Relaxed structures from a DFT study of interstitial Li at the threading mixed (a+c) dislocation in GaN (P63mc)

They can include metastable forms and reference structures, such as a clean host or a free molecule. Learned potentials proposed many of the starting structures, and made any amorphous part.

The defect in the dipole's cell (Ga336LiN336, charge -1), relaxed in r2SCAN:
673
Lattice="19.2073 -19.3712 2.4399 18.9034 19.3712 -3.2153 0 0 10.3674" pbc="T T T"
N 21.72 9.216 -1.764
N 16.967 12.011 -1.82
N 23.355 11.992 -1.774
N 20.191 11.985 -1.726
N 15.558 14.892 -1.693
Ga 13.669 10.211 -1.561
N 18.794 14.77 -1.601
N 21.963 14.761 -1.604
Ga 28.046 7.443 -1.505
Ga 26.458 10.158 -1.364
N 20.667 17.542 -1.387
N 17.503 17.588 -1.362
Ga 16.897 10.133 -1.256
Ga 15.351 12.995 -1.262
Ga 24.918 7.42 -1.2
Ga 23.31 10.156 -1.167
Ga 24.954 12.914 -1.169
Ga 26.621 4.709 -1.135
Ga 18.548 7.359 -1.137
Ga 21.76 7.389 -1.083
Ga 20.125 10.134 -1.13
Ga 18.597 12.904 -1.081
Ga 21.796 12.906 -1.061
Ga 20.329 4.619 -0.922
Ga 23.505 4.65 -0.95
Ga 17.236 15.708 -0.918
Ga 20.411 15.676 -0.892
Ga 28.586 2.07 -0.815
Ga 22.281 1.871 -0.657
Ga 25.435 1.92 -0.726
Ga 19.126 18.461 -0.655
Ga 35.341 0.967 -0.58
Ga 32.196 1.227 -0.589
Ga 19.125 1.833 -0.64
Ga 30.288 -0.561 -0.513
Ga 27.283 -0.787 -0.412
N 32.573 4.778 -0.358
N 7.086 4.644 -0.279
Ga 12.849 0.547 -0.131
Ga 34.169 3.77 -0.093
N 10.361 4.583 -0.114
N 8.861 7.397 -0.076
Ga 9.89 0.848 0.035
Ga 3.584 0.923 0.077
Ga 6.746 0.917 0.052
N 10.521 10.207 0.07
N 12.124 7.331 0.213
Ga 16.772 -3.796 0.306
Ga 5.453 3.7 0.272
Ga 8.663 3.673 0.333
N 29.56 4.793 0.269
N 13.728 4.414 0.407
Ga 7.213 6.475 0.446
N 27.986 7.466 0.435
N 13.748 10.172 0.413
Ga 11.933 3.587 0.558
Ga 10.432 6.427 0.631
N 15.336 7.287 0.592
N 26.415 10.18 0.58
Ga 31.19 -6.22 0.672
N 12.201 -4.775 0.728
Ga 31.194 4.071 0.728
N 24.898 7.416 0.746
N 16.936 10.121 0.71
N 15.434 12.99 0.713
Ga 15.391 -6.589 0.83
N 26.597 4.688 0.807
N 18.571 7.332 0.826
Ga 12.087 9.224 0.848
N 20.132 10.131 0.827
N 23.292 10.164 0.783
N 24.914 12.945 0.78
N 10.646 -7.441 0.89
N 17.122 4.511 0.92
Ga 29.611 6.597 0.889
N 21.764 7.375 0.871
N 18.616 12.916 0.88
N 21.779 12.927 0.893
N 20.355 4.585 1.038
N 23.515 4.628 1.001
Ga 13.677 6.303 1.016
N 17.321 15.744 1.042
Ga 13.843 -9.274 1.076
N 33.558 -1.618 1.109
N 28.643 2.002 1.137
Ga 28.025 9.268 1.066
Ga 13.735 12.043 1.066
N 20.416 15.714 1.063
N 7.561 -7.391 1.246
Ga 13.841 -4.06 1.186
N 25.463 1.895 1.231
Ga 15.288 9.178 1.195
Ga 12.277 -6.586 1.338
N 9.236 -4.669 1.276
Li 30.892 -3.425 1.34
N 32.237 1.337 1.349
N 15.999 1.648 1.341
N 19.151 1.788 1.319
N 22.31 1.841 1.3
Ga 26.508 6.528 1.313
Ga 24.889 9.244 1.348
N 19.107 18.509 1.298
N 30.312 -0.569 1.415
N 35.382 1.06 1.375
Ga 28.201 3.831 1.398
Ga 16.954 6.406 1.403
Ga 18.522 9.199 1.418
Ga 16.968 11.974 1.388
Ga 10.696 -9.245 1.505
N 6.184 -4.61 1.513
N 27.285 -0.786 1.532
Ga 20.191 6.453 1.548
Ga 23.373 6.481 1.517
Ga 21.729 9.222 1.466
Ga 20.188 11.969 1.5
Ga 23.362 11.986 1.46
N 11.206 -1.985 1.564
N 21.045 -0.958 1.631
N 24.189 -0.913 1.579
Ga 15.589 3.524 1.573
Ga 18.828 14.741 1.632
Ga 21.965 14.743 1.63
Ga 15.724 14.786 1.596
Ga 33.329 -3.46 1.665
N 8.074 -1.849 1.694
N 14.753 -1.361 1.695
N 17.88 -1.05 1.706
Ga 18.8 3.659 1.733
Ga 25.128 3.743 1.666
Ga 9.173 -6.507 1.788
N 29.089 -3.403 1.812
N 4.922 -1.83 1.784
Ga 35.201 -0.816 1.827
N 12.829 0.575 1.799
Ga 21.989 3.702 1.754
N 34.145 3.867 1.842
Ga 20.655 17.519 1.844
Ga 10.838 -3.822 1.854
N 22.958 -3.707 1.895
N 26.099 -3.665 1.893
Ga 32.134 -0.588 1.933
Ga 17.503 17.549 1.861
N 19.833 -3.746 1.994
N 3.613 0.948 2.031
N 6.771 0.944 2.006
N 9.904 0.887 1.986
Ga 23.946 0.957 2.009
Ga 27.117 1.066 1.952
Ga 30.352 1.438 2.011
N 23.076 -14.725 2.133
N 24.786 -6.466 2.116
Ga 7.785 -3.707 2.147
Ga 17.655 0.838 2.089
Ga 20.787 0.916 2.054
N 19.906 -14.722 2.21
N 24.826 -11.971 2.242
N 23.257 -9.232 2.238
N 21.6 -6.491 2.159
N 28.039 -6.392 2.237
N 16.75 -3.88 2.242
Ga 14.65 0.585 2.241
Ga 33.854 2.013 2.164
N 5.478 3.723 2.229
N 21.628 -11.984 2.269
N 20.084 -9.252 2.349
N 26.478 -9.202 2.284
Ga 4.662 -3.689 2.279
Ga 22.678 -1.837 2.34
Ga 25.83 -1.785 2.299
Ga 28.93 -1.613 2.26
N 8.693 3.705 2.295
N 16.784 -14.664 2.407
N 18.472 -11.974 2.439
N 18.459 -6.54 2.359
Ga 19.529 -1.88 2.416
Ga 12.877 -1.391 2.402
Ga 9.716 -0.997 2.391
N 7.233 6.49 2.406
Ga 16.378 -2.033 2.522
Ga 3.377 -0.918 2.521
Ga 6.541 -0.925 2.467
N 11.965 3.605 2.515
N 31.072 3.767 2.543
Ga 19.622 -18.449 2.567
N 16.932 -9.26 2.619
Ga 24.588 -4.589 2.604
N 10.468 6.438 2.598
Ga 21.484 -15.682 2.743
N 31.395 -6.327 2.685
Ga 21.446 -4.626 2.656
Ga 27.83 -4.477 2.658
Ga 11.567 1.711 2.714
Ga 8.395 1.826 2.731
Ga 5.228 1.856 2.727
N 15.336 -11.94 2.763
Ga 23.22 -7.376 2.808
Ga 26.434 -7.32 2.835
N 15.334 -6.562 2.768
Ga 18.365 -4.685 2.841
Ga 2.064 1.853 2.762
N 29.548 6.537 2.827
N 12.127 9.205 2.823
Ga 18.342 -15.678 2.864
Ga 20.063 -12.92 2.95
Ga 23.225 -12.906 2.852
Ga 21.691 -10.156 2.927
Ga 24.871 -10.123 2.888
Ga 20.075 -7.414 2.933
Ga 7.106 4.621 2.943
Ga 32.677 4.684 2.89
Ga 28.085 -10.102 3.009
N 13.787 -9.243 3.016
N 13.723 -3.777 3.003
N 13.74 6.306 2.995
N 27.976 9.239 3.007
N 13.764 12.059 3.042
Ga 18.548 -10.168 3.118
Ga 29.708 -7.246 3.086
Ga 10.365 4.544 3.098
Ga 8.851 7.388 3.139
Ga 16.938 -12.893 3.192
N 12.207 -11.9 3.209
Ga 16.961 -7.444 3.229
N 15.322 9.174 3.169
N 12.216 -6.529 3.277
Ga 15.31 -4.724 3.324
N 28.103 3.736 3.337
N 26.453 6.483 3.257
N 24.862 9.228 3.295
Ga 10.487 10.2 3.277
N 10.641 -9.21 3.446
Ga 31.827 -4.436 3.409
N 16.983 6.385 3.37
Ga 12.083 7.314 3.421
N 18.541 9.193 3.38
N 21.724 9.213 3.42
N 16.993 11.986 3.358
N 23.358 11.991 3.41
Ga 15.413 -10.148 3.453
N 15.538 3.528 3.515
Ga 29.702 4.739 3.516
N 20.185 6.428 3.505
N 23.342 6.448 3.468
N 20.199 11.98 3.458
N 15.617 14.81 3.545
Ga 13.834 -12.809 3.609
N 33.565 -3.414 3.605
N 25.069 3.683 3.613
Ga 13.763 4.432 3.642
Ga 13.689 10.174 3.633
N 18.801 14.765 3.594
N 21.967 14.759 3.584
Ga 13.839 -7.449 3.672
N 9.114 -6.464 3.731
N 18.763 3.626 3.692
N 21.943 3.659 3.708
Ga 28.046 7.443 3.679
N 10.743 -3.737 3.789
N 35.214 -0.75 3.778
Ga 15.301 7.301 3.805
Ga 26.459 10.158 3.82
N 20.668 17.538 3.801
N 17.498 17.571 3.824
Ga 12.268 -10.114 3.876
N 32.147 -0.586 3.865
N 27.08 0.981 3.914
Ga 16.911 10.116 3.931
Ga 15.378 12.925 3.942
Ga 12.354 -4.73 3.974
N 17.61 0.795 4.039
N 20.738 0.866 4.008
N 23.894 0.902 3.966
N 30.301 1.325 3.95
Ga 26.625 4.707 4.049
Ga 18.554 7.352 4.048
Ga 24.92 7.419 3.984
Ga 23.312 10.155 4.017
Ga 24.955 12.913 4.016
Ga 10.715 -7.422 4.134
N 7.724 -3.656 4.092
N 33.859 2.092 4.115
Ga 17.082 4.563 4.134
Ga 21.763 7.386 4.102
Ga 20.13 10.13 4.056
Ga 18.605 12.895 4.103
Ga 21.799 12.904 4.124
N 4.625 -3.648 4.229
N 28.98 -1.759 4.23
N 14.615 0.555 4.174
Ga 23.51 4.646 4.235
N 22.64 -1.887 4.295
N 25.812 -1.84 4.258
N 12.825 -1.32 4.337
N 9.66 -0.945 4.35
Ga 20.333 4.615 4.263
Ga 17.238 15.696 4.297
Ga 20.412 15.673 4.298
N 19.483 -1.935 4.37
Ga 33.601 -1.659 4.364
N 6.489 -0.878 4.422
Ga 28.601 2.067 4.371
N 19.653 -18.412 4.523
Ga 7.59 -7.392 4.487
Ga 9.27 -4.694 4.52
N 16.378 -2.112 4.472
N 3.339 -0.874 4.474
Ga 19.131 1.83 4.544
Ga 22.291 1.868 4.527
Ga 25.452 1.91 4.462
Ga 19.119 18.455 4.527
N 21.409 -4.666 4.607
N 24.596 -4.624 4.562
N 27.892 -4.551 4.645
Ga 35.382 1.006 4.613
Ga 32.217 1.247 4.596
Ga 15.98 1.725 4.563
N 21.504 -15.657 4.696
Ga 30.345 -0.556 4.663
N 11.506 1.793 4.671
N 2.025 1.896 4.715
N 5.188 1.896 4.681
N 8.358 1.873 4.687
N 18.354 -15.632 4.812
N 23.232 -12.89 4.806
N 24.871 -10.124 4.845
N 23.198 -7.391 4.762
N 26.427 -7.347 4.8
N 18.292 -4.743 4.785
Ga 6.185 -4.625 4.75
Ga 11.156 -2.07 4.799
Ga 24.202 -0.889 4.809
Ga 27.354 -0.82 4.779
N 32.572 4.781 4.827
N 20.057 -12.9 4.898
N 21.674 -10.153 4.877
N 20.028 -7.434 4.88
Ga 8.046 -1.881 4.922
Ga 14.73 -1.278 4.934
Ga 17.869 -0.989 4.929
Ga 21.04 -0.922 4.859
N 7.088 4.643 4.904
N 28.104 -10.113 4.975
Ga 4.901 -1.851 5.013
N 16.91 -12.864 5.133
N 18.511 -10.165 5.062
N 29.717 -7.297 5.057
Ga 22.979 -3.676 5.123
Ga 26.183 -3.634 5.103
Ga 12.852 0.546 5.053
Ga 34.174 3.784 5.093
N 10.362 4.582 5.069
N 8.86 7.392 5.105
N 16.891 -7.474 5.172
Ga 19.839 -3.707 5.227
Ga 9.893 0.848 5.219
Ga 6.75 0.918 5.236
N 10.516 10.192 5.247
Ga 18.116 -17.492 5.284
Ga 24.786 -6.433 5.342
N 15.192 -4.815 5.261
N 31.363 -4.41 5.278
Ga 29.501 -3.589 5.285
Ga 3.593 0.925 5.261
Ga 19.962 -14.751 5.444
Ga 23.114 -14.748 5.362
N 15.356 -10.163 5.394
Ga 21.609 -6.462 5.391
Ga 28.018 -6.388 5.448
N 12.123 7.328 5.396
N 13.767 -12.843 5.548
Ga 21.662 -11.989 5.502
Ga 24.839 -11.974 5.467
Ga 23.269 -9.215 5.467
Ga 26.468 -9.188 5.505
Ga 16.78 -3.796 5.489
Ga 5.455 3.7 5.455
Ga 8.664 3.672 5.517
N 29.559 4.791 5.455
Ga 16.861 -14.709 5.648
Ga 20.114 -9.24 5.586
N 13.763 -7.484 5.612
Ga 18.486 -6.51 5.599
N 13.731 4.414 5.592
Ga 7.212 6.473 5.63
N 27.985 7.466 5.619
N 13.728 10.185 5.606
Ga 18.527 -11.988 5.678
Ga 11.934 3.586 5.741
N 12.205 -10.141 5.815
Ga 10.431 6.424 5.816
N 15.333 7.293 5.778
N 26.414 10.181 5.764
Ga 16.982 -9.269 5.86
Ga 31.293 -6.315 5.853
N 12.204 -4.775 5.911
Ga 31.193 4.071 5.914
N 24.897 7.416 5.93
N 16.929 10.128 5.896
N 15.389 12.964 5.906
Ga 15.403 -11.975 6.005
Ga 15.394 -6.588 6.013
N 26.598 4.685 5.991
N 18.57 7.336 6.011
Ga 12.081 9.218 6.036
N 20.126 10.136 6.012
N 23.289 10.166 5.967
N 24.908 12.946 5.964
N 10.648 -7.441 6.073
N 17.122 4.513 6.105
Ga 29.61 6.596 6.073
N 21.764 7.377 6.055
N 18.591 12.918 6.062
N 21.768 12.929 6.077
N 20.357 4.586 6.223
N 23.519 4.625 6.186
Ga 13.676 6.304 6.2
Ga 28.024 9.268 6.25
N 17.163 15.73 6.244
Ga 13.844 -9.273 6.259
N 33.542 -1.633 6.306
N 28.647 1.997 6.323
Ga 13.683 12.074 6.263
N 20.357 15.709 6.251
N 7.563 -7.391 6.43
Ga 13.844 -4.06 6.368
N 25.479 1.878 6.419
Ga 15.277 9.19 6.38
Ga 12.275 -11.938 6.452
Ga 12.279 -6.586 6.522
N 9.238 -4.669 6.46
Ga 33.252 -3.531 6.516
N 32.241 1.324 6.537
N 16 1.649 6.525
N 19.154 1.788 6.503
N 22.316 1.839 6.484
Ga 26.507 6.526 6.496
Ga 24.887 9.245 6.532
N 19.067 18.497 6.48
N 30.315 -0.56 6.595
N 35.381 1.036 6.572
Ga 28.199 3.825 6.583
Ga 16.951 6.41 6.587
Ga 18.516 9.204 6.603
Ga 21.725 9.225 6.65
Ga 16.943 11.987 6.582
Ga 23.354 11.99 6.644
Ga 10.697 -9.244 6.689
N 6.185 -4.61 6.698
N 11.207 -1.985 6.748
N 27.342 -0.849 6.723
Ga 20.19 6.454 6.732
Ga 23.373 6.479 6.7
Ga 20.172 11.978 6.684
Ga 15.444 14.809 6.688
N 21.055 -0.958 6.814
N 24.21 -0.919 6.763
Ga 15.587 3.526 6.754
Ga 25.133 3.734 6.848
Ga 18.735 14.746 6.811
Ga 21.931 14.747 6.812
N 8.075 -1.849 6.879
N 14.756 -1.36 6.879
N 17.885 -1.049 6.89
Ga 18.8 3.66 6.916
Ga 21.991 3.701 6.937
Ga 9.174 -6.507 6.972
Ga 10.839 -3.822 7.038
N 4.923 -1.831 6.969
Ga 35.188 -0.845 7.024
N 12.83 0.575 6.982
N 34.146 3.861 7.027
Ga 17.452 17.538 7.049
Ga 20.627 17.517 7.026
N 22.986 -3.707 7.076
N 26.169 -3.671 7.056
Ga 32.124 -0.605 7.12
Ga 27.138 1.03 7.128
N 18.085 -17.433 7.238
N 19.845 -3.745 7.176
N 29.433 -3.578 7.24
N 3.613 0.946 7.216
N 6.772 0.943 7.19
N 9.905 0.886 7.17
Ga 20.79 0.916 7.237
Ga 23.952 0.952 7.192
Ga 30.348 1.423 7.195
N 23.08 -14.723 7.316
N 21.604 -6.489 7.342
N 24.794 -6.466 7.3
Ga 7.785 -3.707 7.332
Ga 17.657 0.839 7.272
Ga 33.852 2.006 7.346
N 19.914 -14.714 7.393
N 24.826 -11.972 7.424
N 23.259 -9.229 7.42
N 28.036 -6.435 7.409
N 16.756 -3.878 7.425
Ga 29.01 -1.68 7.433
Ga 14.651 0.586 7.425
N 5.477 3.721 7.413
N 21.631 -11.98 7.452
N 20.085 -9.249 7.533
N 26.475 -9.21 7.466
N 18.462 -6.538 7.542
Ga 4.663 -3.69 7.466
Ga 22.688 -1.837 7.521
Ga 25.847 -1.794 7.484
N 8.694 3.704 7.479
N 16.79 -14.656 7.592
N 18.475 -11.969 7.623
Ga 19.534 -1.879 7.598
Ga 12.878 -1.392 7.585
Ga 9.716 -0.998 7.575
N 7.229 6.484 7.589
Ga 16.38 -2.032 7.705
Ga 3.376 -0.92 7.706
Ga 6.541 -0.926 7.652
N 11.966 3.605 7.698
N 31.073 3.765 7.728
Ga 19.639 -18.441 7.751
N 16.933 -9.258 7.802
N 31.338 -6.345 7.806
Ga 21.46 -4.623 7.837
Ga 24.617 -4.588 7.779
Ga 27.824 -4.531 7.813
N 10.467 6.437 7.782
Ga 21.489 -15.679 7.927
N 15.336 -11.937 7.947
Ga 11.568 1.71 7.897
Ga 2.062 1.849 7.947
Ga 8.396 1.825 7.915
Ga 5.227 1.854 7.911
Ga 23.225 -12.905 8.036
Ga 23.222 -7.373 7.992
Ga 26.426 -7.334 8.029
N 15.334 -6.56 7.952
Ga 18.371 -4.683 8.024
N 29.547 6.536 8.011
N 12.117 9.209 8.009
Ga 18.354 -15.664 8.05
Ga 20.067 -12.915 8.134
Ga 21.692 -10.153 8.11
Ga 24.868 -10.126 8.072
Ga 20.077 -7.411 8.117
Ga 7.105 4.617 8.127
Ga 32.677 4.682 8.074
Ga 28.079 -10.112 8.193
N 13.786 -9.242 8.199
N 13.723 -3.776 8.185
N 13.738 6.31 8.179
N 27.975 9.239 8.191
N 13.695 12.124 8.233
Ga 18.549 -10.164 8.301
Ga 29.671 -7.279 8.274
Ga 10.366 4.544 8.282
Ga 8.846 7.381 8.324
Ga 16.94 -12.886 8.376
N 12.205 -11.899 8.392
Ga 16.962 -7.442 8.413
Ga 31.22 -4.458 8.406
N 26.451 6.485 8.44
N 15.306 9.195 8.351
N 12.215 -6.527 8.461
Ga 15.311 -4.722 8.507
N 33.087 -3.575 8.47
N 28.1 3.738 8.522
N 24.86 9.229 8.478
Ga 10.468 10.194 8.464
Ga 15.412 -10.146 8.637
N 10.64 -9.209 8.63
N 16.977 6.392 8.553
Ga 12.082 7.319 8.605
N 18.531 9.203 8.564
N 15.535 3.53 8.697
Ga 29.702 4.738 8.699
N 20.18 6.433 8.688
N 23.339 6.451 8.651
Ga 13.833 -12.806 8.793
N 25.063 3.688 8.794
Ga 13.762 4.434 8.825
Ga 13.839 -7.448 8.856
N 9.112 -6.463 8.915
N 18.759 3.63 8.875
N 21.938 3.662 8.891
N 10.74 -3.737 8.973
N 35.115 -0.83 8.969
Ga 15.295 7.314 8.985
Ga 12.267 -10.112 9.06
N 32.084 -0.612 9.057
N 23.879 0.906 9.147
N 27.056 0.992 9.085
N 30.28 1.317 9.134
Ga 12.353 -4.728 9.158
N 17.605 0.797 9.222
N 20.73 0.868 9.19
Ga 10.713 -7.42 9.318
N 7.715 -3.657 9.277
N 33.837 2.075 9.294
Ga 17.077 4.568 9.316
N 4.604 -3.649 9.415
N 25.761 -1.842 9.438
N 28.881 -1.717 9.372
N 14.612 0.556 9.358
N 22.614 -1.887 9.474
Ga 33.459 -1.787 9.508
N 12.822 -1.319 9.52
N 9.655 -0.945 9.534
N 19.471 -1.935 9.552
N 6.48 -0.879 9.607
N 19.652 -18.417 9.707
Ga 7.586 -7.39 9.671
Ga 9.265 -4.692 9.704
N 24.51 -4.638 9.731
N 27.615 -4.621 9.741
N 16.372 -2.112 9.655
N 3.321 -0.878 9.659
Ga 15.977 1.727 9.746
N 21.376 -4.672 9.786
N 21.502 -15.66 9.88
N 23.181 -7.401 9.946
Ga 6.172 -4.624 9.934
N 11.503 1.794 9.855
N 2.012 1.89 9.899
N 5.182 1.894 9.865
N 8.355 1.873 9.871
N 18.352 -15.639 9.999
N 23.229 -12.895 9.99
N 24.861 -10.134 10.029
N 26.395 -7.371 9.99
N 18.278 -4.746 9.967
Ga 11.153 -2.07 9.982
Ga 21.023 -0.919 10.042
Ga 24.168 -0.883 9.993
N 20.054 -12.904 10.083
N 21.668 -10.158 10.061
N 20.02 -7.438 10.063
Ga 8.04 -1.88 10.106
Ga 14.725 -1.278 10.117
Ga 17.861 -0.988 10.112
N 18.508 -10.168 10.246
N 28.09 -10.129 10.157
N 29.66 -7.333 10.242
N 30.736 -4.521 10.182
Ga 4.888 -1.851 10.197
N 16.909 -12.867 10.317
Ga 22.931 -3.677 10.308
Ga 26.052 -3.64 10.306
Ga 29.074 -3.53 10.283
N 16.887 -7.476 10.355
N 15.186 -4.816 10.444
Ga 19.82 -3.707 10.412
Ga 18.113 -17.501 10.47
Ga 23.112 -14.751 10.546
Ga 24.764 -6.438 10.524
Ga 19.961 -14.755 10.629
N 15.354 -10.164 10.577
Ga 21.598 -6.465 10.574
Ga 27.977 -6.386 10.632
N 13.766 -12.845 10.732
Ga 21.659 -11.993 10.686
Ga 24.835 -11.98 10.652
Ga 23.263 -9.221 10.651
Ga 26.458 -9.201 10.689
Ga 16.861 -14.712 10.832
Ga 20.11 -9.242 10.77
N 13.761 -7.485 10.796
Ga 18.48 -6.511 10.783
Ga 18.525 -11.991 10.862
N 12.204 -10.142 10.999
Ga 16.98 -9.27 11.044
Ga 15.402 -11.976 11.189
Ga 12.274 -11.939 11.635
N 18.056 -17.459 12.422
